Relaxed crystal structures

WNi3Cu2 (P-3m1), relaxed in r2SCAN:
{"group": "P-3m1", "cell": {"a": 4.054, "c": 4.911}, "sites": [["W", "1a", 0, 0, 0], ["Ni", "1b", 0, 0, 0.5], ["Ni", "2d", "1/3", "2/3", 0.1768], ["Cu", "2d", "1/3", "2/3", 0.6729]]}

WNi3Cu2 (C2/m), relaxed in r2SCAN:
{"group": "C2/m", "cell": {"a": 7.94, "b": 3.628, "c": 5.033, "beta": 106.68}, "sites": [["W", "2a", 0, 0, 0], ["Ni", "2c", 0, 0, 0.5], ["Ni", "4i", 0.3339, 0, 0.1581], ["Cu", "4i", 0.669, 0, 0.3456]]}

WNi3Cu2 (Amm2), relaxed in r2SCAN:
{"group": "Amm2", "cell": {"a": 4.24, "b": 7.507, "c": 4.378}, "sites": [["W", "2a", 0, 0, 0], ["Ni", "4d", 0, 0.3336, -0.0074], ["Ni", "2b", 0.5, 0, 0.3019], ["Cu", "4e", 0.5, 0.3288, 0.2994]]}

WNi3Cu2 (P21/m), relaxed in r2SCAN:
{"group": "P2_1/m", "cell": {"a": 4.409, "b": 5.002, "c": 37.659, "beta": 90.27}, "sites": [["W", "2e", 0.1554, 0.25, 0.0279], ["Ni", "2e", 0.1654, 0.75, 0.0279], ["Ni", "4f", 0.6601, -0.0021, 0.0279], ["W", "2e", 0.8483, 0.75, 0.0837], ["Ni", "2e", 0.8384, 0.25, 0.0837], ["Ni", "4f", 0.3436, 0.0021, 0.0837], ["W", "2e", 0.1592, 0.25, 0.1395], ["Ni", "2e", 0.1694, 0.75, 0.1395], ["Ni", "4f", 0.6638, -0.002, 0.1395], ["W", "2e", 0.8517, 0.75, 0.195], ["Ni", "2e", 0.843, 0.25, 0.1953], ["Ni", "4f", 0.347, 0.0024, 0.1954], ["W", "2e", 0.1615, 0.25, 0.2518], ["Ni", "2e", 0.1728, 0.75, 0.2508], ["Ni", "4f", 0.6666, -0.0004, 0.2509], ["W", "2e", 0.8528, 0.75, 0.3046], ["Ni", "2e", 0.8391, 0.25, 0.3068], ["Ni", "4f", 0.3481, 0, 0.3068], ["Cu", "2e", 0.1721, 0.25, 0.3615], ["Cu", "2e", 0.1788, 0.75, 0.3629], ["Cu", "4f", 0.6725, 0.0011, 0.3629], ["Cu", "2e", 0.5002, 0.25, 0.4177], ["Cu", "2e", 0.5059, 0.75, 0.418], ["Cu", "4f", 0.0041, 0.0001, 0.4174], ["Cu", "2e", 0.8344, 0.25, 0.4722], ["Cu", "2e", 0.8357, 0.75, 0.4727], ["Cu", "4f", 0.3342, -0.0008, 0.4727]]}

WNi3Cu2 (Pmmn), relaxed in r2SCAN:
{"group": "Pmmn", "origin": 2, "cell": {"a": 4.998, "b": 4.189, "c": 39.704}, "sites": [["W", "2a", 0.25, 0.25, 0.2387], ["W", "2a", 0.25, 0.25, 0.3503], ["W", "2a", 0.25, 0.25, 0.4615], ["W", "2a", 0.25, 0.25, 0.5728], ["W", "2a", 0.25, 0.25, 0.684], ["W", "2a", 0.25, 0.25, 0.7945], ["Ni", "2b", 0.75, 0.25, 0.2404], ["Ni", "2b", 0.75, 0.25, 0.3514], ["Ni", "2b", 0.75, 0.25, 0.4627], ["Ni", "2b", 0.75, 0.25, 0.5739], ["Ni", "2b", 0.75, 0.25, 0.6852], ["Ni", "2b", 0.75, 0.25, 0.797], ["Ni", "4f", -0.0025, 0.25, 0.1846], ["Ni", "4f", -0.0015, 0.25, 0.2952], ["Ni", "4f", -0.002, 0.25, 0.4064], ["Ni", "4f", -0.0019, 0.25, 0.5177], ["Ni", "4f", -0.0019, 0.25, 0.6289], ["Ni", "4f", -0.0024, 0.25, 0.7402], ["Cu", "2a", 0.25, 0.25, 0.0182], ["Cu", "2a", 0.25, 0.25, 0.1296], ["Cu", "2a", 0.25, 0.25, 0.9075], ["Cu", "2b", 0.75, 0.25, 0.0183], ["Cu", "2b", 0.75, 0.25, 0.1287], ["Cu", "2b", 0.75, 0.25, 0.908], ["Cu", "4f", 0.0001, 0.25, 0.963], ["Cu", "4f", 0.0011, 0.25, 0.0737], ["Cu", "4f", -0.0025, 0.25, 0.8525]]}

WNi3Cu2 (C2/m), relaxed in r2SCAN:
{"group": "C2/m", "cell": {"a": 8.042, "b": 3.566, "c": 58.275, "beta": 93.63}, "sites": [["Ni", "4i", 0.1554, 0, 0.0073], ["W", "4i", 0.4582, 0, 0.0215], ["Ni", "4i", 0.7609, 0, 0.036], ["Ni", "4i", 0.0712, 0, 0.0505], ["W", "4i", 0.3737, 0, 0.065], ["Ni", "4i", 0.6767, 0, 0.0792], ["Ni", "4i", 0.9878, 0, 0.0937], ["W", "4i", 0.291, 0, 0.108], ["Ni", "4i", 0.594, 0, 0.1223], ["Ni", "4i", 0.9024, 0, 0.1365], ["W", "4i", 0.2048, 0, 0.1521], ["Ni", "4i", 0.51, 0, 0.1645], ["Ni", "4i", 0.8183, 0, 0.1786], ["Ni", "4i", 0.123, 0, 0.1925], ["Ni", "4i", 0.4293, 0, 0.2059], ["W", "4i", 0.7363, 0, 0.2198], ["Ni", "4i", 0.0421, 0, 0.2336], ["Ni", "4i", 0.3489, 0, 0.2472], ["Ni", "4i", 0.6534, 0, 0.2609], ["Ni", "4i", 0.9597, 0, 0.2746], ["W", "4i", 0.2656, 0, 0.2882], ["Ni", "4i", 0.5708, 0, 0.3021], ["Ni", "4i", 0.8751, 0, 0.3153], ["Ni", "4i", 0.1779, 0, 0.3287], ["Cu", "4i", 0.4845, 0, 0.3423], ["Cu", "4i", 0.7882, 0, 0.3556], ["Cu", "4i", 0.0942, 0, 0.3697], ["Cu", "4i", 0.3996, 0, 0.3831], ["Cu", "4i", 0.7055, 0, 0.3969], ["Cu", "4i", 0.0107, 0, 0.4107], ["Cu", "4i", 0.317, 0, 0.4244], ["Cu", "4i", 0.6228, 0, 0.4381], ["Cu", "4i", 0.9289, 0, 0.452], ["Cu", "4i", 0.2349, 0, 0.4656], ["Cu", "4i", 0.541, 0, 0.4794], ["Cu", "4i", 0.8468, 0, 0.4931]]}

WNi3Cu2 (P21/m), relaxed in r2SCAN:
{"group": "P2_1/m", "cell": {"a": 4.398, "b": 4.179, "c": 45.295, "beta": 89.96}, "sites": [["W", "2e", 0.0949, 0.75, 0.0164], ["Ni", "2e", 0.4263, 0.25, 0.0141], ["Ni", "2e", 0.9141, 0.25, 0.0432], ["Ni", "2e", 0.5953, 0.75, 0.0434], ["W", "2e", 0.4098, 0.25, 0.0703], ["Ni", "2e", 0.0902, 0.75, 0.0716], ["Ni", "2e", 0.9133, 0.25, 0.0988], ["Ni", "2e", 0.5938, 0.75, 0.0984], ["W", "2e", 0.099, 0.75, 0.1266], ["Ni", "2e", 0.4184, 0.25, 0.1262], ["Ni", "2e", 0.9118, 0.25, 0.1537], ["Ni", "2e", 0.5932, 0.75, 0.1543], ["W", "2e", 0.4061, 0.25, 0.1814], ["Ni", "2e", 0.0861, 0.75, 0.1817], ["Ni", "2e", 0.9117, 0.25, 0.2093], ["Ni", "2e", 0.5911, 0.75, 0.2091], ["W", "2e", 0.0953, 0.75, 0.2377], ["Ni", "2e", 0.4164, 0.25, 0.2367], ["Ni", "2e", 0.9094, 0.25, 0.2641], ["Ni", "2e", 0.5889, 0.75, 0.2647], ["W", "2e", 0.405, 0.25, 0.2919], ["Ni", "2e", 0.0784, 0.75, 0.2924], ["Ni", "2e", 0.9076, 0.25, 0.3195], ["Ni", "2e", 0.582, 0.75, 0.3198], ["Cu", "2e", 0.4123, 0.25, 0.3486], ["Cu", "2e", 0.0807, 0.75, 0.347], ["Cu", "2e", 0.9119, 0.25, 0.3749], ["Cu", "2e", 0.5833, 0.75, 0.3749], ["Cu", "2e", 0.4123, 0.25, 0.4034], ["Cu", "2e", 0.0839, 0.75, 0.4027], ["Cu", "2e", 0.9137, 0.25, 0.4305], ["Cu", "2e", 0.5846, 0.75, 0.4304], ["Cu", "2e", 0.4145, 0.25, 0.4587], ["Cu", "2e", 0.0847, 0.75, 0.4584], ["Cu", "2e", 0.9149, 0.25, 0.4861], ["Cu", "2e", 0.585, 0.75, 0.4859]]}

WNi3Cu2 (Cm), relaxed in r2SCAN:
{"group": "Cm", "cell": {"a": 8.062, "b": 3.553, "c": 63.084, "beta": 87.63}, "sites": [["Ni", "2a", 0, 0, 0], ["Ni", "2a", 0.2921, 0, 0.0126], ["W", "2a", 0.5858, 0, 0.0256], ["Ni", "2a", 0.8824, 0, 0.0377], ["Ni", "2a", 0.1776, 0, 0.0506], ["Ni", "2a", 0.4719, 0, 0.0632], ["Ni", "2a", 0.7687, 0, 0.0758], ["W", "2a", 0.0641, 0, 0.0885], ["Ni", "2a", 0.3605, 0, 0.1013], ["Ni", "2a", 0.6565, 0, 0.1137], ["Ni", "2a", 0.9505, 0, 0.1266], ["Ni", "2a", 0.2482, 0, 0.1396], ["W", "2a", 0.5439, 0, 0.151], ["Ni", "2a", 0.8343, 0, 0.1654], ["Ni", "2a", 0.1317, 0, 0.1786], ["W", "2a", 0.4238, 0, 0.1918], ["Ni", "2a", 0.7157, 0, 0.205], ["Ni", "2a", 0.0156, 0, 0.2184], ["W", "2a", 0.3075, 0, 0.2316], ["Ni", "2a", 0.599, 0, 0.245], ["Ni", "2a", 0.8984, 0, 0.2584], ["W", "2a", 0.1903, 0, 0.2716], ["Ni", "2a", 0.4819, 0, 0.2848], ["Ni", "2a", 0.781, 0, 0.2983], ["W", "2a", 0.0725, 0, 0.3117], ["Ni", "2a", 0.3641, 0, 0.3248], ["Ni", "2a", 0.6634, 0, 0.3384], ["W", "2a", 0.9554, 0, 0.3513], ["Ni", "2a", 0.2466, 0, 0.3649], ["Ni", "2a", 0.5434, 0, 0.3783], ["W", "2a", 0.835, 0, 0.3915], ["Ni", "2a", 0.1309, 0, 0.4042], ["Ni", "2a", 0.4284, 0, 0.4168], ["Ni", "2a", 0.7225, 0, 0.4295], ["W", "2a", 0.0173, 0, 0.4432], ["Ni", "2a", 0.3123, 0, 0.4547], ["Ni", "2a", 0.606, 0, 0.4678], ["Ni", "2a", 0.9004, 0, 0.4805], ["Ni", "2a", 0.1959, 0, 0.493], ["W", "2a", 0.4916, 0, 0.5059], ["Ni", "2a", 0.787, 0, 0.5186], ["Ni", "2a", 0.0836, 0, 0.5311], ["Ni", "2a", 0.3776, 0, 0.5438], ["Ni", "2a", 0.6738, 0, 0.5564], ["W", "2a", 0.9695, 0, 0.5691], ["Ni", "2a", 0.2649, 0, 0.5819], ["Ni", "2a", 0.5614, 0, 0.5945], ["Ni", "2a", 0.8553, 0, 0.607], ["Ni", "2a", 0.1504, 0, 0.6199], ["W", "2a", 0.4468, 0, 0.6321], ["Ni", "2a", 0.7406, 0, 0.645], ["Ni", "2a", 0.0326, 0, 0.6576], ["Cu", "2a", 0.3242, 0, 0.6708], ["Cu", "2a", 0.6222, 0, 0.683], ["Cu", "2a", 0.9175, 0, 0.6954], ["Cu", "2a", 0.2112, 0, 0.7086], ["Cu", "2a", 0.5065, 0, 0.7209], ["Cu", "2a", 0.802, 0, 0.7337], ["Cu", "2a", 0.0963, 0, 0.7464], ["Cu", "2a", 0.3923, 0, 0.7591], ["Cu", "2a", 0.6872, 0, 0.7717], ["Cu", "2a", 0.9826, 0, 0.7845], ["Cu", "2a", 0.278, 0, 0.7971], ["Cu", "2a", 0.5733, 0, 0.8098], ["Cu", "2a", 0.8683, 0, 0.8225], ["Cu", "2a", 0.1642, 0, 0.8352], ["Cu", "2a", 0.4592, 0, 0.8478], ["Cu", "2a", 0.7545, 0, 0.8606], ["Cu", "2a", 0.0499, 0, 0.8731], ["Cu", "2a", 0.3453, 0, 0.8859], ["Cu", "2a", 0.6402, 0, 0.8985], ["Cu", "2a", 0.9362, 0, 0.9112], ["Cu", "2a", 0.2305, 0, 0.9239], ["Cu", "2a", 0.526, 0, 0.9367], ["Cu", "2a", 0.8213, 0, 0.949], ["Cu", "2a", 0.115, 0, 0.9622], ["Cu", "2a", 0.4104, 0, 0.9747], ["Cu", "2a", 0.7084, 0, 0.9868]]}

WNi3 (Cm), relaxed in r2SCAN:
{"group": "Cm", "cell": {"a": 8.064, "b": 3.553, "c": 42.405, "beta": 94.9}, "sites": [["Ni", "2a", 0, 0, 0], ["Ni", "2a", 0.3087, 0, 0.0188], ["W", "2a", 0.6166, 0, 0.0378], ["Ni", "2a", 0.9246, 0, 0.0568], ["Ni", "2a", 0.2333, 0, 0.0756], ["Ni", "2a", 0.5398, 0, 0.0944], ["Ni", "2a", 0.8488, 0, 0.1132], ["W", "2a", 0.1567, 0, 0.1321], ["Ni", "2a", 0.4656, 0, 0.1513], ["Ni", "2a", 0.7739, 0, 0.1698], ["Ni", "2a", 0.0805, 0, 0.189], ["Ni", "2a", 0.3911, 0, 0.2083], ["W", "2a", 0.6981, 0, 0.2255], ["Ni", "2a", 0.0029, 0, 0.2469], ["Ni", "2a", 0.3133, 0, 0.2665], ["W", "2a", 0.6186, 0, 0.2863], ["Ni", "2a", 0.9236, 0, 0.306], ["Ni", "2a", 0.2368, 0, 0.3259], ["W", "2a", 0.5418, 0, 0.3456], ["Ni", "2a", 0.8465, 0, 0.3655], ["Ni", "2a", 0.1592, 0, 0.3856], ["W", "2a", 0.4642, 0, 0.4052], ["Ni", "2a", 0.769, 0, 0.425], ["Ni", "2a", 0.0816, 0, 0.4451], ["W", "2a", 0.3863, 0, 0.465], ["Ni", "2a", 0.691, 0, 0.4846], ["Ni", "2a", 0.0037, 0, 0.5048], ["W", "2a", 0.3085, 0, 0.5242], ["Ni", "2a", 0.6133, 0, 0.5444], ["Ni", "2a", 0.9234, 0, 0.5645], ["W", "2a", 0.228, 0, 0.5841], ["Ni", "2a", 0.5366, 0, 0.6031], ["Ni", "2a", 0.8465, 0, 0.6218], ["Ni", "2a", 0.1531, 0, 0.6408], ["W", "2a", 0.4615, 0, 0.6612], ["Ni", "2a", 0.7679, 0, 0.6784], ["Ni", "2a", 0.0746, 0, 0.6978], ["Ni", "2a", 0.3816, 0, 0.7168], ["Ni", "2a", 0.6895, 0, 0.7355], ["W", "2a", -0.002, 0, 0.7548], ["Ni", "2a", 0.3059, 0, 0.7736], ["Ni", "2a", 0.615, 0, 0.7924], ["Ni", "2a", 0.9215, 0, 0.8112], ["Ni", "2a", 0.2301, 0, 0.8301], ["W", "2a", 0.5381, 0, 0.849], ["Ni", "2a", 0.8461, 0, 0.8681], ["Ni", "2a", 0.1547, 0, 0.8868], ["Ni", "2a", 0.4608, 0, 0.9056], ["Ni", "2a", 0.7694, 0, 0.9244], ["W", "2a", 0.0773, 0, 0.9434], ["Ni", "2a", 0.3853, 0, 0.9624], ["Ni", "2a", 0.6939, 0, 0.9812]]}

WNi3Cu2 (Pmc21), relaxed in r2SCAN:
{"group": "Pmc2_1", "cell": {"a": 4.176, "b": 45.336, "c": 4.398}, "sites": [["W", "2a", 0, 0.0165, 0.0907], ["Ni", "2b", 0.5, 0.0147, 0.4467], ["Ni", "2b", 0.5, 0.0432, 0.9218], ["Ni", "2a", 0, 0.0436, 0.5901], ["W", "2b", 0.5, 0.0704, 0.4126], ["Ni", "2a", 0, 0.072, 0.0864], ["Ni", "2b", 0.5, 0.099, 0.9134], ["Ni", "2a", 0, 0.0987, 0.5914], ["W", "2a", 0, 0.1268, 0.0974], ["Ni", "2b", 0.5, 0.1265, 0.418], ["Ni", "2b", 0.5, 0.1538, 0.9117], ["Ni", "2a", 0, 0.1546, 0.5922], ["W", "2b", 0.5, 0.1815, 0.4053], ["Ni", "2a", 0, 0.1819, 0.085], ["Ni", "2b", 0.5, 0.2095, 0.9112], ["Ni", "2a", 0, 0.2093, 0.5903], ["W", "2a", 0, 0.2379, 0.095], ["Ni", "2b", 0.5, 0.2369, 0.4161], ["Ni", "2b", 0.5, 0.2642, 0.9092], ["Ni", "2a", 0, 0.2648, 0.5888], ["W", "2b", 0.5, 0.292, 0.4053], ["Ni", "2a", 0, 0.2925, 0.0788], ["Ni", "2b", 0.5, 0.3196, 0.9085], ["Ni", "2a", 0, 0.3199, 0.583], ["Cu", "2b", 0.5, 0.3487, 0.4134], ["Cu", "2a", 0, 0.3471, 0.082], ["Cu", "2b", 0.5, 0.375, 0.9134], ["Cu", "2a", 0, 0.3749, 0.585], ["Cu", "2b", 0.5, 0.4035, 0.4141], ["Cu", "2a", 0, 0.4028, 0.0857], ["Cu", "2b", 0.5, 0.4306, 0.9157], ["Cu", "2a", 0, 0.4305, 0.5868], ["Cu", "2b", 0.5, 0.4586, 0.4168], ["Cu", "2a", 0, 0.4584, 0.0871], ["Cu", "2b", 0.5, 0.486, 0.9169], ["Cu", "2a", 0, 0.486, 0.5873]]}

WNi3Cu2 (C2/m), relaxed in r2SCAN:
{"group": "C2/m", "cell": {"a": 8.083, "b": 3.546, "c": 38.841, "beta": 94.03}, "sites": [["W", "4i", 0.0619, 0, 0.2842], ["W", "4i", 0.2304, 0, 0.1996], ["W", "4i", 0.3063, 0, 0.9013], ["W", "4i", 0.4375, 0, 0.968], ["Ni", "4i", 0.0193, 0, 0.9246], ["Ni", "4i", 0.0608, 0, 0.7779], ["Ni", "4i", 0.1067, 0, 0.1386], ["Ni", "4i", 0.1484, 0, 0.9891], ["Ni", "4i", 0.1859, 0, 0.8404], ["Ni", "4i", 0.2292, 0, 0.6965], ["Ni", "4i", 0.2744, 0, 0.054], ["Ni", "4i", 0.3533, 0, 0.2626], ["Ni", "4i", 0.3549, 0, 0.758], ["Ni", "4i", 0.4005, 0, 0.1175], ["Ni", "4i", 0.4764, 0, 0.8195], ["Ni", "4i", 0.4851, 0, 0.3245], ["Cu", "4i", 0.0242, 0, 0.4275], ["Cu", "4i", 0.0993, 0, 0.6342], ["Cu", "4i", 0.146, 0, 0.4898], ["Cu", "4i", 0.1967, 0, 0.3463], ["Cu", "4i", 0.2686, 0, 0.5515], ["Cu", "4i", 0.3168, 0, 0.4076], ["Cu", "4i", 0.3918, 0, 0.6138], ["Cu", "4i", 0.4396, 0, 0.469]]}

WNi3 (C2/m), relaxed in r2SCAN:
{"group": "C2/m", "cell": {"a": 8.076, "b": 3.552, "c": 26.342, "beta": 99.92}, "sites": [["Ni", "4i", 0.857, 0, 0.0162], ["W", "4i", 0.5782, 0, 0.0478], ["Ni", "4i", 0.3009, 0, 0.0806], ["Ni", "4i", 0.0178, 0, 0.1125], ["W", "4i", 0.7423, 0, 0.1472], ["Ni", "4i", 0.4584, 0, 0.1753], ["Ni", "4i", 0.1751, 0, 0.2067], ["Ni", "4i", 0.8932, 0, 0.2381], ["Ni", "4i", 0.6133, 0, 0.2694], ["W", "4i", 0.3297, 0, 0.2979], ["Ni", "4i", 0.0496, 0, 0.331], ["Ni", "4i", 0.7667, 0, 0.3612], ["Ni", "4i", 0.4837, 0, 0.3914], ["W", "4i", 0.2036, 0, 0.4245], ["Ni", "4i", 0.9205, 0, 0.453], ["Ni", "4i", 0.6412, 0, 0.4843]]}

WNi3Cu2 (Cm), relaxed in r2SCAN:
{"group": "Cm", "cell": {"a": 8.078, "b": 3.554, "c": 53.248, "beta": 92.47}, "sites": [["Ni", "2a", 0, 0, 0], ["Ni", "2a", 0.297, 0, 0.0153], ["W", "2a", 0.5986, 0, 0.0293], ["Ni", "2a", 0.9017, 0, 0.0451], ["Ni", "2a", 0.2045, 0, 0.0601], ["Ni", "2a", 0.5095, 0, 0.0745], ["W", "2a", 0.813, 0, 0.0909], ["Ni", "2a", 0.1165, 0, 0.1048], ["Ni", "2a", 0.4184, 0, 0.1199], ["Ni", "2a", 0.7223, 0, 0.1353], ["Ni", "2a", 0.0277, 0, 0.1505], ["W", "2a", 0.3313, 0, 0.1644], ["Ni", "2a", 0.6308, 0, 0.1813], ["Ni", "2a", 0.9373, 0, 0.1968], ["W", "2a", 0.2379, 0, 0.2125], ["Ni", "2a", 0.5386, 0, 0.2282], ["Ni", "2a", 0.8471, 0, 0.2439], ["W", "2a", 0.1475, 0, 0.2596], ["Ni", "2a", 0.4478, 0, 0.2754], ["Ni", "2a", 0.7563, 0, 0.2911], ["W", "2a", 0.0571, 0, 0.3068], ["Ni", "2a", 0.3577, 0, 0.3224], ["Ni", "2a", 0.6642, 0, 0.338], ["W", "2a", 0.9637, 0, 0.3549], ["Ni", "2a", 0.2672, 0, 0.3688], ["Ni", "2a", 0.5725, 0, 0.384], ["Ni", "2a", 0.8763, 0, 0.3994], ["Ni", "2a", 0.1779, 0, 0.4145], ["W", "2a", 0.4813, 0, 0.4284], ["Ni", "2a", 0.7845, 0, 0.4446], ["Ni", "2a", 0.0886, 0, 0.4593], ["Ni", "2a", 0.3926, 0, 0.474], ["W", "2a", 0.6957, 0, 0.4902], ["Ni", "2a", -0.0012, 0, 0.5041], ["Ni", "2a", 0.3, 0, 0.5193], ["Ni", "2a", 0.6046, 0, 0.5347], ["Ni", "2a", 0.906, 0, 0.5499], ["W", "2a", 0.2092, 0, 0.5638], ["Ni", "2a", 0.5127, 0, 0.5801], ["Ni", "2a", 0.8176, 0, 0.5946], ["Ni", "2a", 0.1204, 0, 0.6096], ["W", "2a", 0.4236, 0, 0.6254], ["Ni", "2a", 0.7251, 0, 0.6393], ["Ni", "2a", 0.0222, 0, 0.6547], ["Cu", "2a", 0.3221, 0, 0.6705], ["Cu", "2a", 0.6286, 0, 0.6847], ["Cu", "2a", 0.932, 0, 0.6996], ["Cu", "2a", 0.2344, 0, 0.7152], ["Cu", "2a", 0.5377, 0, 0.7296], ["Cu", "2a", 0.8415, 0, 0.7448], ["Cu", "2a", 0.1441, 0, 0.7598], ["Cu", "2a", 0.4485, 0, 0.7749], ["Cu", "2a", 0.7514, 0, 0.7898], ["Cu", "2a", 0.0556, 0, 0.8049], ["Cu", "2a", 0.3592, 0, 0.8198], ["Cu", "2a", 0.663, 0, 0.8349], ["Cu", "2a", 0.9666, 0, 0.8497], ["Cu", "2a", 0.2708, 0, 0.8649], ["Cu", "2a", 0.5736, 0, 0.8798], ["Cu", "2a", 0.878, 0, 0.8948], ["Cu", "2a", 0.1806, 0, 0.9098], ["Cu", "2a", 0.4844, 0, 0.925], ["Cu", "2a", 0.7877, 0, 0.9395], ["Cu", "2a", 0.0902, 0, 0.9551], ["Cu", "2a", 0.3936, 0, 0.9699], ["Cu", "2a", 0.7001, 0, 0.9841]]}
